Relaxed crystal structures

MgSc5O8 (F-43m), relaxed in r2SCAN:
{"group": "F-43m", "cell": {"a": 8.796}, "sites": [["Mg", "4a", 0, 0, 0], ["Sc", "4c", 0.25, 0.25, 0.25], ["Sc", "16e", 0.6263, 0.6263, 0.6263], ["O", "16e", 0.3832, 0.3832, 0.3832], ["O", "16e", 0.8672, 0.8672, 0.8672]]}

MgSc5O8 (R-3m), relaxed in r2SCAN:
{"group": "R-3m", "cell": {"a": 6.223, "c": 15.134}, "sites": [["Mg", "3a", 0, 0, 0], ["Sc", "9d", 0.5, 0, 0.5], ["Sc", "6c", 0, 0, 0.3767], ["O", "6c", 0, 0, 0.2434], ["O", "18h", 0.1555, 0.8445, 0.0853]]}

YSc2O4 (Cmcm), relaxed in PBEsol:
{"group": "Cmcm", "cell": {"a": 3.1, "b": 10.271, "c": 10.222}, "sites": [["Y", "4c", 0, 0.3792, 0.25], ["Sc", "8f", 0, 0.1289, 0.0689], ["O", "4b", 0, 0.5, 0], ["O", "4c", 0, 0.039, 0.25], ["O", "8f", 0, 0.2266, 0.6152]]}

LaSc2O4 (Cmcm), relaxed in r2SCAN:
{"group": "Cmcm", "cell": {"a": 3.218, "b": 10.471, "c": 10.578}, "sites": [["La", "4c", 0, 0.383, 0.25], ["Sc", "8f", 0, 0.1315, 0.0666], ["O", "4b", 0, 0.5, 0], ["O", "4c", 0, 0.0574, 0.25], ["O", "8f", 0, 0.2322, 0.6072]]}

Sc2ThO4 (Cmcm), relaxed in r2SCAN:
{"group": "Cmcm", "cell": {"a": 3.214, "b": 10.466, "c": 10.515}, "sites": [["Th", "4c", 0, 0.3841, 0.25], ["Sc", "8f", 0, 0.1296, 0.0635], ["O", "4b", 0, 0.5, 0], ["O", "4c", 0, 0.0551, 0.25], ["O", "8f", 0, 0.2349, 0.6127]]}

YSc3Tc8 (P3m1), relaxed in r2SCAN:
{"group": "P3m1", "cell": {"a": 5.246, "c": 8.642}, "sites": [["Y", "1b", "1/3", "2/3", 0.063], ["Sc", "1b", "1/3", "2/3", 0.4414], ["Sc", "1c", "2/3", "1/3", 0.5646], ["Sc", "1c", "2/3", "1/3", 0.9354], ["Tc", "1a", 0, 0, 0.0017], ["Tc", "1a", 0, 0, 0.5032], ["Tc", "3d", 0.828, 0.172, 0.256], ["Tc", "3d", 0.1717, 0.8283, 0.7482]]}

Sc2O (Fd-3m), relaxed in PBEsol:
{"group": "Fd-3m", "origin": 2, "cell": {"a": 8.983}, "sites": [["O", "16c", 0, 0, 0], ["Sc", "32e", 0.2444, 0.2444, 0.2444]]}

CaSc7O4 (R3m), relaxed in r2SCAN:
{"group": "R3m", "cell": {"a": 6.483, "c": 15.84}, "sites": [["Ca", "3a", 0, 0, 0.25], ["Sc", "3a", 0, 0, 0.7458], ["Sc", "9b", 0.1566, 0.8434, 0.084], ["Sc", "9b", 0.8403, 0.1597, 0.9103], ["O", "3a", 0, 0, -0.0051], ["O", "9b", 0.8277, 0.1723, 0.1623]]}

YSc7O4 (R3m), relaxed in PBEsol:
{"group": "R3m", "cell": {"a": 6.454, "c": 15.646}, "sites": [["Y", "3a", 0, 0, 0.248], ["Sc", "3a", 0, 0, 0.7485], ["Sc", "9b", 0.156, 0.844, 0.0835], ["Sc", "9b", 0.8428, 0.1572, 0.9099], ["O", "3a", 0, 0, -0.0029], ["O", "9b", 0.8265, 0.1735, 0.1594]]}

LuSc7O4 (R3m), relaxed in r2SCAN:
{"group": "R3m", "cell": {"a": 6.461, "c": 15.764}, "sites": [["Lu", "3a", 0, 0, 0.247], ["Sc", "3a", 0, 0, 0.7495], ["Sc", "9b", 0.1585, 0.8415, 0.0822], ["Sc", "9b", 0.8412, 0.1588, 0.9108], ["O", "3a", 0, 0, -0.003], ["O", "9b", 0.8303, 0.1697, 0.161]]}

Sc2O (C2/c), relaxed in PBEsol:
{"group": "C2/c", "cell": {"a": 6.162, "b": 12.413, "c": 5.673, "beta": 123.33}, "sites": [["Sc", "8f", 0.2361, 0.0626, 0.7203], ["Sc", "8f", 0.2364, 0.3125, 0.7184], ["O", "4e", 0, 0.0596, 0.25], ["O", "4e", 0, 0.3151, 0.25]]}

Sc7ZrO4 (R3m), relaxed in PBEsol:
{"group": "R3m", "cell": {"a": 6.394, "c": 15.442}, "sites": [["Zr", "3a", 0, 0, 0.2475], ["Sc", "3a", 0, 0, 0.7534], ["Sc", "9b", 0.158, 0.842, 0.0867], ["Sc", "9b", 0.8412, 0.1588, 0.9141], ["O", "3a", 0, 0, 0.0008], ["O", "9b", 0.8278, 0.1722, 0.1638]]}

Sc7ZrO4 (R3m), relaxed in r2SCAN:
{"group": "R3m", "cell": {"a": 6.455, "c": 15.557}, "sites": [["Zr", "3a", 0, 0, 0.2475], ["Sc", "3a", 0, 0, 0.7511], ["Sc", "9b", 0.1576, 0.8424, 0.0858], ["Sc", "9b", 0.8406, 0.1594, 0.9128], ["O", "3a", 0, 0, -0.0006], ["O", "9b", 0.8261, 0.1739, 0.1618]]}

Sc7ZrO4 (P1), relaxed in r2SCAN:
{"group": "P1", "cell": {"a": 6.998, "b": 6.979, "c": 5.727, "alpha": 103.74, "beta": 104.12, "gamma": 127.32}, "sites": [["Zr", "1a", 0.9239, 0.5489, 0.7184], ["Sc", "1a", 0.4489, 0.0762, 0.7744], ["Sc", "1a", 0.0797, 0.4636, 0.2821], ["Sc", "1a", 0.5541, 0.9297, 0.2161], ["Sc", "1a", 0.178, 0.3095, 0.7174], ["Sc", "1a", 0.7109, 0.8321, 0.7756], ["Sc", "1a", 0.8329, 0.7077, 0.2822], ["Sc", "1a", 0.3056, 0.1772, 0.2203], ["O", "1a", 0.9483, 0.0689, 0.2463], ["O", "1a", 0.0711, 0.9633, 0.7535], ["O", "1a", 0.6798, 0.3109, 0.2306], ["O", "1a", 0.3369, 0.6978, 0.749]]}
